Relaxed structures: Fm-3m Pt(111) on P-3m1 Sc2C(10-10)

8 cells of Pt(111) on 3 of Sc2C(10-10), with [10-1] along [0001]; the film is strained by +3.4% and +1.4% in the plane and −2.9% along its normal. The learned potential PET-MAD placed the film on the substrate, for up to three pairs of terminations. DFT then relaxed up to 6 Å on each side of the interface, with the rest of the substrate held and the rest of the film rigid, and the same atoms of each slab alone.

The interface (12 C, 48 Pt and 24 Sc atoms), relaxed in r2SCAN+rVV10:
84
Lattice="0 5.645 0 -9.9667 0 0 0 0 35.84" pbc="T T F"
Sc -6.652 1.408 6.562
Sc -3.33 1.408 6.562
Sc -0.008 1.408 6.562
C -8.314 0.271 7.332
C -4.992 0.271 7.332
C -1.67 0.271 7.332
Sc -6.649 4.574 8.188
Sc -3.327 4.574 8.188
Sc -0.005 4.574 8.188
Sc -8.307 1.338 9.296
Sc -4.985 1.338 9.296
Sc -1.663 1.338 9.296
C -6.646 0.024 10.179
C -3.324 0.024 10.179
C -0.002 0.024 10.179
Sc -8.306 4.438 11.124
Sc -4.984 4.438 11.124
Sc -1.662 4.438 11.124
Sc -6.632 1.11 12.314
Sc -3.325 1.104 12.313
Sc -0.015 1.108 12.314
C -8.301 5.415 13.087
C -4.991 5.425 13.08
C -1.66 5.421 13.072
Sc -3.331 4.059 13.744
Sc -6.633 4.06 13.832
Sc -0.005 4.052 13.811
Sc -8.303 0.543 15.276
Sc -4.952 0.496 15.505
Sc -1.689 0.492 15.459
C -3.321 4.708 15.732
C -0.032 4.738 15.819
C -6.611 4.735 15.853
Sc -1.715 3.297 16.311
Sc -4.94 3.295 16.354
Sc -8.304 3.385 16.473
Pt -8.338 0.854 17.86
Pt -3.341 1.822 17.86
Pt -3.32 4.807 17.859
Pt -0.482 4.929 17.935
Pt -6.189 4.951 17.987
Pt -0.703 1.966 18.199
Pt -6.013 2.003 18.272
Pt -8.363 3.422 18.889
Pt -1.941 3.463 20.193
Pt -1.983 0.601 20.25
Pt -4.361 4.873 20.303
Pt -4.297 2.005 20.404
Pt -6.886 0.503 20.469
Pt -6.569 3.379 20.641
Pt -9.55 4.94 20.559
Pt -9.487 1.942 20.668
Pt -2.695 2.01 22.625
Pt -2.726 4.832 22.589
Pt -5.189 0.585 22.673
Pt -7.675 1.975 22.695
Pt -0.295 3.428 22.724
Pt -7.739 4.787 22.684
Pt -0.313 0.585 22.755
Pt -5.1 3.427 22.75
Pt -8.54 0.59 24.883
Pt -3.557 0.59 24.883
Pt -6.049 2.002 24.883
Pt -1.065 2.002 24.883
Pt -8.54 3.413 24.883
Pt -3.557 3.413 24.883
Pt -6.049 4.824 24.883
Pt -1.065 4.824 24.883
Pt -6.889 0.592 27.063
Pt -1.906 0.592 27.063
Pt -9.381 2.003 27.063
Pt -4.397 2.003 27.063
Pt -6.889 3.415 27.063
Pt -1.906 3.415 27.063
Pt -9.381 4.826 27.063
Pt -4.397 4.826 27.063
Pt -5.237 0.595 29.282
Pt -0.254 0.595 29.282
Pt -7.729 2.006 29.282
Pt -2.746 2.006 29.282
Pt -5.237 3.418 29.282
Pt -0.254 3.418 29.282
Pt -7.729 4.829 29.282
Pt -2.746 4.829 29.282

The slab of P-3m1 Sc2C(10-10) alone (12 C and 24 Sc atoms), relaxed in r2SCAN+rVV10:
36
Lattice="0 5.645 0 -9.9667 0 0 0 0 24" pbc="T T F"
Sc -6.652 1.408 6.938
Sc -3.33 1.408 6.938
Sc -0.008 1.408 6.938
C -8.314 0.271 7.708
C -4.992 0.271 7.708
C -1.67 0.271 7.708
Sc -6.649 4.574 8.565
Sc -3.327 4.574 8.565
Sc -0.005 4.574 8.565
Sc -8.307 1.338 9.672
Sc -4.985 1.338 9.672
Sc -1.663 1.338 9.672
C -6.646 0.024 10.555
C -3.324 0.024 10.555
C -0.002 0.024 10.555
Sc -8.306 4.438 11.5
Sc -4.984 4.438 11.5
Sc -1.662 4.438 11.5
Sc -6.646 1.191 12.544
Sc -3.324 1.191 12.544
Sc -0.001 1.191 12.544
C -8.307 5.571 13.469
C -4.984 5.571 13.469
C -1.662 5.571 13.469
Sc -6.645 4.263 14.327
Sc -3.323 4.263 14.327
Sc -0.001 4.263 14.327
Sc -8.307 1.033 15.46
Sc -4.985 1.034 15.46
Sc -1.662 1.034 15.46
C -6.645 5.313 16.307
C -3.323 5.313 16.308
C -0.001 5.313 16.307
Sc -8.306 4.187 17.093
Sc -4.984 4.188 17.095
Sc -1.662 4.188 17.095

The strained slab of Fm-3m Pt(111) alone (48 Pt atoms), relaxed in r2SCAN+rVV10:
48
Lattice="0 5.645 0 -9.9667 0 0 0 0 24" pbc="T T F"
Pt -8.466 0.604 6.533
Pt -3.482 0.603 6.533
Pt -5.972 2.015 6.533
Pt -0.988 2.014 6.533
Pt -8.465 3.426 6.533
Pt -3.481 3.425 6.533
Pt -5.974 4.837 6.533
Pt -0.99 4.837 6.533
Pt -6.832 0.599 8.754
Pt -1.848 0.6 8.754
Pt -9.323 2.011 8.755
Pt -4.34 2.01 8.754
Pt -6.832 3.422 8.754
Pt -1.848 3.422 8.754
Pt -9.323 4.834 8.755
Pt -4.34 4.833 8.754
Pt -5.194 0.597 10.925
Pt -0.211 0.597 10.925
Pt -7.685 2.008 10.925
Pt -2.703 2.008 10.925
Pt -5.194 3.419 10.925
Pt -0.211 3.42 10.925
Pt -7.686 4.831 10.925
Pt -2.703 4.831 10.925
Pt -8.527 0.596 13.092
Pt -3.544 0.596 13.092
Pt -6.036 2.008 13.092
Pt -1.052 2.008 13.092
Pt -8.527 3.419 13.092
Pt -3.544 3.419 13.092
Pt -6.036 4.83 13.092
Pt -1.052 4.83 13.092
Pt -6.876 0.598 15.272
Pt -1.893 0.598 15.272
Pt -9.367 2.009 15.272
Pt -4.384 2.009 15.272
Pt -6.876 3.421 15.272
Pt -1.893 3.421 15.272
Pt -9.367 4.832 15.272
Pt -4.384 4.832 15.272
Pt -5.224 0.601 17.491
Pt -0.241 0.601 17.491
Pt -7.716 2.012 17.491
Pt -2.733 2.012 17.491
Pt -5.224 3.424 17.491
Pt -0.241 3.424 17.491
Pt -7.716 4.835 17.491
Pt -2.733 4.835 17.491
